Relaxed surfaces of GeAs (I4mm)

Miller indices refer to the conventional cell with roughly a = 3.7 Å, c = 5.8 Å. A slab's termination, or an adsorbate's site, needn't be the most stable one. Unless it was free, the lattice is the bulk crystal's, which may come from another functional.

A (101) slab (6 As and 6 Ge atoms), relaxed in RPBE with the first 4 atoms held:
12
Lattice="4.0543 0 0 -0.5648 6.6642 0 0 0 21.6422" pbc="T T F"
Ge 2.337 0.899 10.154
Ge 0.028 4.231 10.154
As 1.949 3.225 11.488
As -0.36 6.557 11.488
Ge 3.85 0.113 6.805
Ge 1.54 3.445 6.805
As 3.585 2.375 8.055
As 1.276 5.707 8.055
Ge 1.78 3.317 13.971
Ge -0.529 6.649 13.971
As 3.864 2.226 15.081
As 1.555 5.558 15.081
